Relaxed point defects in SbBiNb2O8 (P21)

Each is one defect in a periodic cell, named by the atoms that it adds and removes. Nearby atoms may have rearranged, and its site needn't be the most stable one. Unless it was free, the lattice is the bulk crystal's, which may come from another functional.

Sb in place of one O atom (Bi8Nb16O63Sb9, charge +4, atomic moments summing to 0.8 μB), loosely relaxed in r2SCAN:
96
Lattice="-0.1047 0 11.2673 -9.913 0 -5.5935 0 -11.8076 0" pbc="T T T"
O -8.248 -4.706 -4.56
O -9.087 -6.953 -3.682
Nb -9.902 -8.926 -3.622
O -8.452 -2.204 -3.251
Bi -7.339 0 -2.968
Bi -7.626 -5.679 -2.695
Nb -4.93 -3.074 -2.209
Nb -9.885 -2.831 -2.215
O -3.722 -9.547 -2.099
O -6.284 -8.272 -2.107
O -5.726 -1.17 -2
O -8.802 -9.275 -1.934
O -9.22 -4.659 -1.661
O -4.126 -4.747 -1.734
O -6.604 -10.9 -1.034
O -3.362 -7.044 -0.793
O -6.415 -3.563 -0.838
Sb -9.556 -7.788 -0.743
Nb -2.559 -8.905 -0.556
Nb -6.987 -9.13 -0.363
O -4.043 -2.267 -0.415
O -8.868 -2.183 -0.436
Sb -5.081 -0.306 -0.271
Sb -4.705 -5.907 0.204
O -5.933 -7.812 0.543
Nb -2.478 -2.965 0.54
O -8.699 -9.142 0.624
O -1.122 -8.172 0.572
Nb -7.439 -2.88 0.568
O -3.664 -9.471 0.797
O -1.681 -1.098 0.783
O -6.501 -1.11 0.88
O -3.223 -4.747 1.021
O -8.409 -4.581 1.039
O -6.221 -10.168 1.533
O -0.765 -10.671 1.828
O -4.085 -6.96 1.952
O -9.275 -6.961 2.061
O -6.132 -3.62 2.051
O -1.155 -3.494 2.063
Nb -5.065 -8.713 2.231
O -3.577 -2.189 2.32
O -8.506 -2.152 2.394
Bi -7.364 -11.717 2.694
Bi -2.444 -0.008 2.668
Bi -7.681 -5.846 2.908
Bi -2.565 -5.79 2.958
Nb -4.976 -2.927 3.349
O -6.359 -7.995 3.433
O -3.895 -9.537 3.497
O -1.211 -8.11 3.481
Nb -9.878 -2.886 3.455
O -8.759 -9.481 3.567
O -0.902 -1.096 3.745
O -5.774 -1.017 3.693
O -4.16 -4.655 3.885
O -9.152 -4.648 3.982
O -1.78 -10.668 4.646
O -6.615 -10.567 4.62
O -3.392 -7.029 4.785
O -6.447 -3.489 4.809
O -8.351 -6.99 4.864
Nb -2.697 -8.924 5.004
O -1.319 -3.517 5.001
Nb -7.42 -8.776 5.053
O -9.02 -2.271 5.24
O -3.985 -2.259 5.158
Sb -5.276 -11.785 5.499
Sb -0.356 -11.773 5.531
Sb -9.729 -5.896 5.809
Sb -4.695 -5.889 5.794
Sb -0.329 -4.988 5.999
O -1.173 -8.255 6.1
O -6.094 -8.138 6.218
Nb -7.494 -2.915 6.19
Nb -2.693 -2.815 6.323
O -3.672 -9.499 6.428
O -6.664 -1.102 6.431
O -8.566 -9.467 6.457
O -1.707 -1.076 6.496
O -3.266 -4.739 6.617
O -5.851 -10.609 7.393
O -0.813 -10.586 7.41
O -4.187 -7.01 7.566
O -0.987 -3.71 7.566
O -6.185 -3.661 7.684
Nb -5.106 -8.849 7.896
Nb -0.087 -8.759 7.962
O -3.551 -2.306 8.029
Bi -2.409 -11.645 8.365
Bi -2.63 -5.97 8.65
O -1.513 -8.119 9.014
O -0.853 -1.066 9.347
O -1.706 -10.632 10.316
O -1.58 -3.48 10.358
Sb -0.334 -0.092 11.116

Sb in place of one O atom (Bi8Nb16O63Sb9, charge +6, atomic moments summing to 0.8 μB), loosely relaxed in r2SCAN:
96
Lattice="-0.1047 0 11.2673 -9.913 0 -5.5935 0 -11.8076 0" pbc="T T T"
O -8.277 -4.688 -4.562
O -9.099 -6.934 -3.683
Nb -9.866 -8.917 -3.628
O -8.498 -2.178 -3.271
Bi -7.328 -0.029 -2.984
Bi -7.64 -5.626 -2.707
Nb -4.949 -3.092 -2.186
Nb -9.908 -2.816 -2.215
O -6.246 -8.26 -2.078
O -5.764 -1.224 -1.954
O -8.678 -9.171 -1.884
O -4.24 -4.872 -1.654
O -9.25 -4.641 -1.658
O -6.51 -10.858 -1.024
Sb -9.611 -7.721 -0.751
O -3.313 -7.074 -0.793
O -6.405 -3.658 -0.775
Nb -2.512 -8.966 -0.568
O -8.867 -2.21 -0.452
Nb -6.989 -9.149 -0.419
O -4.043 -2.287 -0.412
Sb -5.028 -0.366 -0.251
Sb -4.614 -5.97 0.157
O -1.053 -8.215 0.545
O -5.997 -7.682 0.491
O -8.634 -9.061 0.6
Nb -7.442 -2.89 0.576
Nb -2.45 -2.945 0.553
O -3.66 -9.422 0.788
O -1.655 -1.102 0.786
O -6.495 -1.102 0.871
O -3.305 -4.732 1.01
O -8.424 -4.567 1.063
O -6.222 -10.065 1.427
O -0.721 -10.656 1.898
O -4.121 -6.92 1.928
O -9.299 -6.945 2.068
O -6.136 -3.63 2.058
O -1.2 -3.539 2.077
Nb -5.07 -8.679 2.223
O -3.588 -2.173 2.319
O -8.494 -2.117 2.401
Bi -2.432 -11.791 2.669
Bi -7.377 -11.73 2.661
Bi -7.681 -5.851 2.916
Bi -2.578 -5.739 2.967
Nb -4.985 -2.917 3.344
O -6.36 -7.985 3.421
Nb -9.874 -2.901 3.433
O -3.912 -9.511 3.485
O -1.175 -8.131 3.492
O -8.764 -9.466 3.566
O -5.805 -1.022 3.683
O -0.933 -1.104 3.76
O -4.159 -4.641 3.907
O -9.146 -4.631 3.987
O -1.796 -10.667 4.647
O -6.628 -10.57 4.591
O -3.381 -7.029 4.77
O -6.456 -3.488 4.815
O -8.342 -6.991 4.874
Nb -2.715 -8.933 5
O -1.368 -3.519 4.992
Nb -7.416 -8.782 5.059
O -9.038 -2.247 5.241
O -4.028 -2.243 5.18
Sb -5.288 -11.788 5.474
Sb -0.38 -11.779 5.543
Sb -9.74 -5.912 5.809
Sb -4.704 -5.907 5.784
Sb -0.331 -4.966 5.996
O -1.159 -8.252 6.085
O -6.051 -8.173 6.197
Nb -7.516 -2.913 6.176
Nb -2.721 -2.833 6.306
O -3.645 -9.515 6.443
O -6.681 -1.094 6.439
O -8.505 -9.482 6.498
O -1.738 -1.086 6.508
O -3.29 -4.751 6.633
O -5.831 -10.621 7.413
O -0.807 -10.581 7.399
O -4.177 -7.042 7.559
O -0.987 -3.702 7.552
O -6.237 -3.653 7.73
Nb -5.081 -8.87 7.894
Nb -0.084 -8.745 7.963
O -3.563 -2.397 8.071
Bi -2.395 -11.659 8.358
Bi -2.631 -5.986 8.632
O -1.524 -8.116 9.004
O -3.809 -9.566 9.167
O -0.834 -1.07 9.34
O -1.685 -10.666 10.333
O -1.589 -3.473 10.357
Sb -0.284 -0.142 11.098

Sb in place of one O atom (Bi8Nb16O63Sb9, charge -2, atomic moments summing to 0.9 μB), loosely relaxed in r2SCAN:
96
Lattice="-0.1047 0 11.2673 -9.913 0 -5.5935 0 -11.8076 0" pbc="T T T"
O -9.069 -6.958 -3.711
O -6.307 -3.563 -3.456
Nb -9.922 -8.791 -3.373
O -8.633 -2.035 -3.375
Bi -7.344 -11.737 -2.988
Bi -7.298 -5.817 -2.974
O -6.303 -8.198 -2.34
O -9.013 -4.571 -2.178
Nb -4.977 -2.961 -2.192
Nb -9.866 -2.946 -2.225
O -3.788 -9.547 -2.028
O -8.77 -9.272 -1.94
O -5.844 -1.098 -1.927
O -4.3 -4.764 -1.823
O -6.6 -10.733 -1.006
O -3.232 -7.078 -0.78
O -6.439 -3.365 -0.651
Nb -7.399 -8.952 -0.495
Nb -2.406 -8.944 -0.539
O -3.951 -2.313 -0.517
O -9.046 -2.265 -0.443
Sb -7.711 -6.197 -0.178
Sb -5.26 -0.128 -0.144
Sb -4.61 -6.086 0.23
O -5.645 -8.319 0.403
O -0.88 -8.273 0.37
Nb -2.48 -2.964 0.545
Nb -7.619 -2.919 0.689
O -6.732 -1.082 0.843
O -1.657 -1.09 0.771
O -3.337 -9.579 0.924
O -8.463 -9.334 0.976
O -3.242 -4.785 0.967
O -8.951 -4.254 1.633
O -5.718 -10.676 1.777
O -0.657 -10.635 1.811
O -4.038 -7.029 1.974
O -1.322 -3.496 2.135
Nb -5.036 -8.881 2.197
O -9.371 -6.902 2.249
O -6.32 -3.614 2.154
O -3.744 -2.187 2.229
O -8.598 -1.924 2.375
Bi -2.358 -11.633 2.598
Bi -7.439 -11.702 2.688
Bi -7.588 -5.793 2.926
Bi -2.549 -5.786 2.972
O -6.425 -8.126 3.239
O -1.431 -8.095 3.255
Nb -9.9 -3.046 3.294
Nb -5.003 -2.931 3.385
O -3.811 -9.44 3.613
O -8.893 -9.424 3.697
O -5.932 -1.085 3.721
O -0.958 -1.064 3.721
O -4.225 -4.687 3.79
O -9.249 -4.738 4.028
O -6.662 -10.606 4.637
O -1.636 -10.594 4.612
O -3.29 -6.956 4.849
O -8.274 -6.979 4.912
O -1.474 -3.613 4.881
O -6.456 -3.509 4.895
Nb -2.495 -8.858 5.037
Nb -7.465 -8.822 5.113
O -4.037 -2.256 5.105
O -9.029 -2.24 5.096
Sb -0.347 -0.127 5.421
Sb -5.309 -0.042 5.445
Sb -9.772 -5.959 5.769
Sb -4.781 -6.03 5.785
O -5.908 -8.18 6.044
O -1.014 -8.061 6.089
Nb -2.637 -2.973 6.179
Nb -7.608 -2.913 6.196
Sb -0.377 -5.925 6.298
O -6.716 -1.064 6.433
O -1.773 -1.107 6.418
O -3.485 -9.465 6.468
O -8.462 -4.656 6.533
O -8.409 -9.43 6.567
O -3.509 -4.706 6.641
O -5.775 -10.645 7.37
O -0.875 -10.621 7.402
O -4.185 -7.012 7.538
O -1.477 -3.491 7.813
Nb -5.031 -8.898 7.88
Nb -0.141 -8.891 7.908
O -3.815 -2.189 7.9
Bi -2.487 -11.794 8.297
Bi -2.69 -5.85 8.603
O -1.59 -8.163 8.882
O -0.946 -1.142 9.286
O -1.717 -10.71 10.217
O -1.471 -3.511 10.467
Sb -0.324 -0.172 10.999

Sb in place of one O atom (Bi8Nb16O63Sb9, charge -4, atomic moments summing to 0.9 μB), loosely relaxed in r2SCAN:
96
Lattice="-0.1047 0 11.2673 -9.913 0 -5.5935 0 -11.8076 0" pbc="T T T"
O -8.32 -9.436 -4.673
O -9.106 -6.947 -3.643
O -6.305 -3.55 -3.426
O -8.658 -2.022 -3.434
Bi -7.345 -11.774 -2.971
Bi -7.336 -5.836 -2.85
O -6.34 -8.179 -2.319
O -8.991 -4.507 -2.213
Nb -4.95 -2.982 -2.151
Nb -9.865 -2.893 -2.221
O -3.815 -9.531 -2.009
O -8.834 -9.276 -1.931
O -5.864 -1.118 -1.899
O -4.253 -4.762 -1.847
O -6.627 -10.731 -1.012
O -3.227 -7.049 -0.771
Nb -2.42 -8.876 -0.56
O -6.396 -3.452 -0.6
Nb -7.47 -8.97 -0.491
O -8.939 -2.25 -0.489
O -3.922 -2.275 -0.517
Sb -8.013 -6.267 -0.089
Sb -5.224 -0.054 -0.147
Sb -4.63 -5.999 0.144
O -0.866 -8.252 0.35
O -5.77 -8.344 0.388
Nb -2.465 -2.981 0.55
Nb -7.562 -2.845 0.718
O -1.635 -1.08 0.777
O -3.349 -9.502 0.901
O -3.321 -4.712 0.88
O -6.646 -1.053 0.855
O -8.504 -9.463 0.977
O -5.665 -10.665 1.705
O -0.68 -10.651 1.77
O -8.746 -4.085 1.777
O -4.149 -7.009 1.93
Nb -5.036 -8.789 2.157
Nb -0.037 -8.809 2.195
O -6.185 -3.551 2.151
O -1.335 -3.528 2.169
O -3.653 -2.124 2.266
O -8.628 -1.762 2.33
O -9.239 -7.098 2.377
Bi -2.371 -11.701 2.59
Bi -7.373 -11.639 2.692
Bi -7.635 -5.768 2.88
Bi -2.387 -5.869 3.05
O -1.525 -8.175 3.204
O -6.457 -8.211 3.267
Nb -9.828 -3.007 3.294
Nb -4.903 -2.952 3.403
O -3.887 -9.573 3.594
O -5.875 -1.068 3.729
O -0.934 -1.046 3.739
O -8.94 -9.524 3.761
O -4.079 -4.652 3.82
O -9.3 -4.795 4.012
O -1.665 -10.626 4.616
O -6.657 -10.62 4.695
O -3.469 -7.088 4.778
O -6.37 -3.503 4.909
Nb -2.637 -8.963 4.997
O -8.288 -7.008 4.984
O -1.404 -3.522 4.954
O -8.934 -2.275 5.046
Nb -7.487 -8.83 5.123
O -3.997 -2.2 5.14
Sb -5.279 -0.068 5.446
Sb -0.35 -0.056 5.5
Sb -0.847 -6.071 5.711
Sb -4.819 -6.049 5.807
Sb -9.773 -5.942 5.793
O -1.104 -8.129 6.015
O -5.933 -8.171 6.077
Nb -7.552 -2.941 6.206
Nb -2.622 -2.945 6.233
O -1.764 -1.09 6.445
O -3.54 -9.54 6.489
O -8.413 -4.675 6.511
O -6.68 -1.078 6.452
O -3.491 -4.715 6.609
O -5.801 -10.628 7.427
O -0.887 -10.634 7.357
O -4.152 -7.023 7.52
O -1.428 -3.473 7.838
Nb -5.068 -8.889 7.901
Nb -0.083 -8.833 7.936
O -3.803 -2.205 7.915
Bi -2.464 -11.753 8.321
Bi -2.505 -5.873 8.447
O -1.638 -8.153 8.832
O -0.931 -1.119 9.31
O -1.709 -10.673 10.223
O -1.411 -3.47 10.493
Sb -0.325 -0.121 11.016

Sb in place of one Nb atom (Bi8Nb15O64Sb9, charge -2), loosely relaxed in r2SCAN:
96
Lattice="-0.1047 0 11.2673 -9.913 0 -5.5935 0 -11.8076 0" pbc="T T T"
Sb -9.662 -6.029 -5.397
O -8.277 -4.776 -4.59
O -9.094 -6.98 -3.64
O -8.534 -2.258 -3.228
Bi -7.347 -11.77 -2.985
Bi -7.581 -5.838 -2.524
O -6.594 -7.839 -2.193
Nb -9.943 -2.922 -2.166
Nb -4.93 -2.939 -2.189
O -3.527 -9.72 -1.983
O -8.815 -9.471 -2.04
O -5.86 -1.108 -1.872
O -9.323 -4.709 -1.664
O -4.163 -4.706 -1.736
O -6.59 -10.572 -1.054
O -3.3 -7.024 -0.827
O -6.479 -3.573 -0.798
O -1.499 -3.484 -0.825
O -8.41 -6.923 -0.692
Nb -2.437 -8.883 -0.592
Nb -7.416 -8.772 -0.628
O -8.998 -2.273 -0.39
O -4.052 -2.274 -0.386
Sb -5.274 -0.009 -0.162
Sb -0.187 -0.093 -0.079
Sb -4.7 -5.969 0.133
Sb -9.776 -5.882 0.268
O -0.873 -8.16 0.406
O -5.938 -8.195 0.456
Nb -7.511 -2.932 0.591
Nb -2.542 -2.932 0.578
O -8.562 -9.335 0.797
O -6.689 -1.058 0.8
O -1.7 -1.072 0.807
O -3.459 -9.426 0.851
O -3.341 -4.739 0.997
O -8.346 -4.688 1.073
O -5.777 -10.617 1.764
O -0.796 -10.618 1.756
O -4.148 -6.977 1.911
O -9.156 -6.924 1.999
O -6.16 -3.554 2.067
O -1.236 -3.531 2.086
Nb -9.969 -8.805 2.243
Nb -5.041 -8.83 2.228
Nb -0.07 -8.833 2.214
O -8.548 -2.182 2.402
O -3.615 -2.17 2.378
Bi -7.408 -11.731 2.688
Bi -2.421 -11.7 2.684
Bi -2.624 -5.818 2.945
Bi -7.606 -5.797 3.017
O -6.417 -8.092 3.274
O -1.459 -8.101 3.261
Nb -4.997 -2.914 3.424
Nb -9.938 -2.911 3.459
O -8.803 -9.443 3.578
O -3.855 -9.438 3.576
O -5.93 -1.12 3.711
O -0.874 -1.039 3.713
O -9.243 -4.7 3.892
O -4.222 -4.689 3.865
O -6.68 -10.644 4.618
O -1.67 -10.582 4.599
O -3.357 -6.962 4.811
O -6.542 -3.614 4.8
O -1.57 -3.431 4.831
O -8.335 -6.992 4.868
Nb -7.469 -8.852 5.096
Nb -2.52 -8.806 5.08
O -4.14 -2.302 5.244
O -9.07 -2.341 5.282
Sb -0.351 -11.797 5.495
Sb -5.332 -0.049 5.537
Sb -4.722 -5.905 5.839
O -5.974 -8.153 6.008
O -1.071 -8.099 6.075
Nb -7.561 -3.03 6.224
Nb -2.607 -2.863 6.234
O -3.539 -9.521 6.443
O -6.772 -1.155 6.409
O -1.79 -1.011 6.421
O -8.487 -9.445 6.515
O -3.351 -4.674 6.666
O -5.798 -10.824 7.325
O -0.862 -10.568 7.384
O -4.075 -6.918 7.515
O -6.196 -3.55 7.714
O -1.24 -3.467 7.714
Sb -5.041 -8.857 7.852
O -3.677 -2.176 8.032
Bi -2.432 -11.63 8.433
Bi -2.608 -5.817 8.606
O -1.452 -8.053 8.903
O -0.823 -1.049 9.394
O -1.534 -10.622 10.304

Sb in place of one Nb atom (Bi8Nb15O64Sb9, charge -1, atomic moments summing to 0.9 μB), loosely relaxed in r2SCAN:
96
Lattice="-0.1047 0 11.2673 -9.913 0 -5.5935 0 -11.8076 0" pbc="T T T"
Sb -9.652 -5.979 -5.426
O -8.28 -4.732 -4.596
O -9.091 -6.979 -3.681
O -8.53 -2.196 -3.225
Bi -7.351 -11.713 -2.929
Bi -7.516 -5.88 -2.655
O -6.362 -8.083 -2.346
Nb -9.905 -2.939 -2.167
Nb -4.924 -2.926 -2.192
O -3.768 -9.508 -2.067
O -8.789 -9.437 -2.066
O -5.83 -1.085 -1.878
O -9.156 -4.709 -1.728
O -4.171 -4.699 -1.732
O -6.616 -10.637 -0.988
O -8.247 -6.959 -0.79
O -3.291 -6.973 -0.793
O -6.451 -3.538 -0.776
O -1.486 -3.515 -0.802
Nb -7.387 -8.835 -0.6
Nb -2.487 -8.843 -0.601
O -8.998 -2.281 -0.378
O -4.039 -2.27 -0.382
Sb -0.283 -0.053 -0.151
Sb -5.251 -0.055 -0.138
Sb -9.669 -5.928 0.169
Sb -4.706 -5.94 0.172
O -0.953 -8.174 0.396
O -5.937 -8.174 0.452
Nb -7.507 -2.939 0.604
Nb -2.533 -2.935 0.592
O -8.517 -9.38 0.782
O -3.501 -9.414 0.823
O -6.671 -1.073 0.837
O -1.71 -1.071 0.81
O -3.344 -4.725 1.034
O -8.318 -4.717 1.05
O -5.781 -10.608 1.788
O -0.824 -10.613 1.758
O -9.121 -6.958 1.937
O -4.152 -6.968 1.932
O -6.175 -3.541 2.112
O -1.2 -3.533 2.091
Nb -5.043 -8.829 2.238
Nb -0.084 -8.84 2.196
O -8.577 -2.182 2.406
O -3.603 -2.196 2.398
Bi -7.393 -11.737 2.708
Bi -2.423 -11.73 2.711
Bi -7.609 -5.819 3.008
Bi -2.63 -5.823 2.981
O -6.399 -8.085 3.315
O -1.451 -8.086 3.269
Nb -9.96 -2.913 3.463
Nb -4.99 -2.917 3.451
O -8.805 -9.428 3.563
O -3.844 -9.437 3.575
O -0.877 -1.072 3.724
O -5.875 -1.082 3.75
O -9.23 -4.692 3.895
O -4.25 -4.706 3.911
O -6.659 -10.633 4.649
O -1.7 -10.63 4.632
O -1.522 -3.521 4.839
O -8.334 -6.974 4.867
O -3.372 -6.963 4.851
O -6.523 -3.526 4.857
Nb -7.502 -8.867 5.083
Nb -2.512 -8.811 5.062
O -9.07 -2.273 5.267
O -4.085 -2.293 5.25
Sb -5.312 -0.034 5.54
Sb -0.337 -0.024 5.489
Sb -4.762 -5.9 5.817
O -1.032 -8.142 6.041
O -6 -8.154 6.115
Nb -2.573 -2.916 6.228
Nb -7.58 -2.954 6.253
O -1.752 -1.069 6.438
O -3.575 -9.483 6.491
O -8.553 -9.44 6.481
O -6.743 -1.071 6.471
O -3.381 -4.722 6.686
O -5.815 -10.641 7.416
O -0.854 -10.598 7.384
O -4.179 -6.967 7.579
O -6.223 -3.535 7.739
O -1.25 -3.528 7.729
Sb -5.037 -8.816 7.769
Nb -0.084 -8.815 7.817
O -3.659 -2.186 8.024
Bi -2.486 -11.659 8.331
Bi -2.639 -5.812 8.618
O -1.47 -8.081 8.883
O -0.936 -1.063 9.36
O -1.733 -10.628 10.25

Sb in place of one Bi atom (Bi7Nb16O64Sb9, charge +2), loosely relaxed in r2SCAN:
96
Lattice="-0.1047 0 11.2673 -9.913 0 -5.5935 0 -11.8076 0" pbc="T T T"
Sb -9.729 -6.079 -5.426
O -8.282 -4.827 -4.642
O -9.089 -7.008 -3.695
O -6.211 -3.59 -3.421
O -8.608 -2.287 -3.252
Sb -7.112 -11.719 -2.897
Bi -7.583 -5.836 -2.639
O -6.301 -8.186 -2.407
Nb -4.945 -2.943 -2.143
O -8.779 -9.405 -2.036
O -5.871 -1.081 -1.879
O -9.235 -4.723 -1.727
O -4.17 -4.693 -1.734
O -6.536 -10.61 -1.097
O -8.255 -6.99 -0.787
O -3.257 -6.94 -0.817
O -1.518 -3.5 -0.81
O -6.434 -3.52 -0.716
Nb -7.41 -8.848 -0.566
Nb -2.44 -8.81 -0.586
O -9.035 -2.312 -0.382
O -4.071 -2.246 -0.38
Sb -5.24 -0.033 -0.093
Sb -0.285 -0.005 -0.074
Sb -9.668 -5.943 0.178
Sb -4.711 -5.934 0.156
O -5.931 -8.164 0.42
O -0.937 -8.117 0.405
Nb -7.556 -2.913 0.607
Nb -2.55 -2.916 0.587
O -8.434 -9.504 0.815
O -3.517 -9.387 0.77
O -1.734 -1.06 0.834
O -6.706 -1.044 0.827
O -8.297 -4.725 1.046
O -3.401 -4.68 1.046
O -5.765 -10.597 1.747
O -0.85 -10.585 1.732
O -9.048 -7.011 1.899
O -4.155 -6.942 1.929
O -1.292 -3.535 2.122
Nb -0.062 -8.858 2.231
Nb -5.025 -8.79 2.225
O -6.193 -3.507 2.172
Nb -9.98 -8.807 2.25
O -8.611 -2.176 2.389
O -3.66 -2.112 2.43
Bi -7.459 -11.624 2.619
Bi -2.44 -11.731 2.721
Bi -2.6 -5.771 2.946
Bi -7.616 -5.815 2.979
O -6.398 -8.085 3.297
O -1.428 -8.045 3.257
Nb -0.064 -2.91 3.436
O -8.737 -9.507 3.546
O -3.794 -9.415 3.516
Nb -9.921 -2.879 3.529
Nb -5.041 -2.866 3.451
O -0.875 -1.043 3.736
O -9.278 -4.708 3.82
O -6.04 -1.07 3.785
O -4.181 -4.574 3.982
O -6.527 -10.611 4.637
O -1.632 -10.568 4.598
O -8.376 -7.015 4.839
O -3.295 -6.906 4.838
O -1.69 -3.385 4.856
Nb -2.474 -8.794 5.025
O -6.337 -3.445 5.036
Nb -7.509 -8.817 5.078
O -9.016 -2.342 5.236
O -4.105 -1.525 5.321
Sb -0.294 -11.783 5.475
Sb -5.55 -0.218 5.544
Sb -4.726 -5.817 5.718
O -6.006 -8.256 6.089
O -0.995 -8.173 6.067
O -3.567 -9.503 6.343
Nb -7.62 -3.069 6.344
O -8.567 -9.442 6.435
Nb -2.53 -2.814 6.376
O -1.686 -1 6.492
O -6.847 -1.133 6.602
O -3.509 -4.578 6.69
O -5.6 -10.881 7.293
O -0.817 -10.565 7.391
O -4.141 -6.982 7.53
O -1.298 -3.454 7.7
Nb -4.982 -8.752 7.783
O -3.739 -2.133 8.032
Bi -2.426 -11.645 8.37
Bi -2.651 -5.779 8.602
O -1.393 -8.033 8.919
O -3.785 -9.438 9.11
O -0.917 -1.049 9.405
O -1.677 -10.573 10.265

Sb in place of one Bi atom (Bi7Nb16O64Sb9, charge +1, atomic moments summing to 0.8 μB), loosely relaxed in r2SCAN:
96
Lattice="-0.1047 0 11.2673 -9.913 0 -5.5935 0 -11.8076 0" pbc="T T T"
Sb -9.685 -6.002 -5.433
O -8.275 -4.762 -4.613
O -9.094 -6.969 -3.685
O -6.161 -3.558 -3.469
O -8.563 -2.242 -3.249
Sb -7.135 -11.728 -2.916
Bi -7.565 -5.811 -2.649
O -6.335 -8.128 -2.381
Nb -9.926 -2.901 -2.171
Nb -4.924 -2.932 -2.171
O -8.791 -9.375 -2.029
O -5.843 -1.057 -1.893
O -9.191 -4.703 -1.721
O -4.163 -4.688 -1.736
O -6.587 -10.616 -1.072
O -8.245 -6.967 -0.773
O -3.273 -6.948 -0.807
O -1.478 -3.49 -0.786
O -6.434 -3.501 -0.74
Nb -7.427 -8.837 -0.557
Nb -2.44 -8.814 -0.567
O -9.021 -2.284 -0.379
O -4.042 -2.239 -0.389
Sb -5.258 -0.02 -0.101
Sb -0.27 -0.003 -0.103
Sb -9.668 -5.931 0.179
Sb -4.704 -5.929 0.165
O -5.931 -8.167 0.423
O -0.959 -8.104 0.416
Nb -7.532 -2.911 0.611
Nb -2.54 -2.915 0.595
O -8.467 -9.458 0.822
O -3.514 -9.401 0.797
O -1.704 -1.053 0.827
O -6.698 -1.042 0.83
O -3.371 -4.693 1.042
O -8.311 -4.711 1.052
O -0.832 -10.575 1.738
O -5.789 -10.59 1.761
O -9.091 -6.986 1.921
O -4.155 -6.948 1.934
O -1.25 -3.527 2.119
Nb -5.035 -8.799 2.226
Nb -0.06 -8.828 2.225
O -6.19 -3.497 2.151
O -8.604 -2.161 2.394
O -3.626 -2.139 2.401
Bi -7.44 -11.664 2.68
Bi -2.425 -11.718 2.691
Bi -7.616 -5.809 2.99
Bi -2.588 -5.806 2.956
O -6.408 -8.087 3.297
O -1.451 -8.052 3.257
O -3.826 -9.428 3.539
Nb -9.956 -2.891 3.48
Nb -4.988 -2.9 3.451
O -8.777 -9.475 3.552
O -0.893 -1.059 3.734
O -5.918 -1.049 3.762
O -9.25 -4.688 3.863
O -4.178 -4.622 3.959
O -1.658 -10.59 4.601
O -6.658 -10.643 4.668
O -8.355 -6.986 4.846
O -3.317 -6.937 4.839
O -6.436 -3.49 4.929
O -1.591 -3.473 4.86
Nb -2.494 -8.82 5.044
Nb -7.502 -8.826 5.08
O -9.019 -2.281 5.238
O -4.109 -1.992 5.277
Sb -5.395 -0.143 5.507
Sb -0.318 -0.009 5.478
Sb -4.74 -5.886 5.767
O -6.004 -8.227 6.079
O -1.012 -8.174 6.059
Nb -7.596 -2.993 6.283
Nb -2.578 -2.873 6.27
O -3.578 -9.476 6.388
O -8.587 -9.39 6.446
O -1.75 -1.022 6.455
O -6.727 -1.092 6.573
O -3.462 -4.641 6.687
O -5.734 -10.723 7.416
O -0.839 -10.582 7.392
O -4.168 -6.977 7.534
O -1.299 -3.461 7.725
Nb -5.043 -8.79 7.834
Nb -0.092 -8.812 7.841
O -3.699 -2.133 8.032
Bi -2.448 -11.687 8.352
Bi -2.656 -5.805 8.6
O -1.434 -8.052 8.915
O -3.831 -9.41 9.153
O -0.923 -1.043 9.387
O -1.705 -10.583 10.266
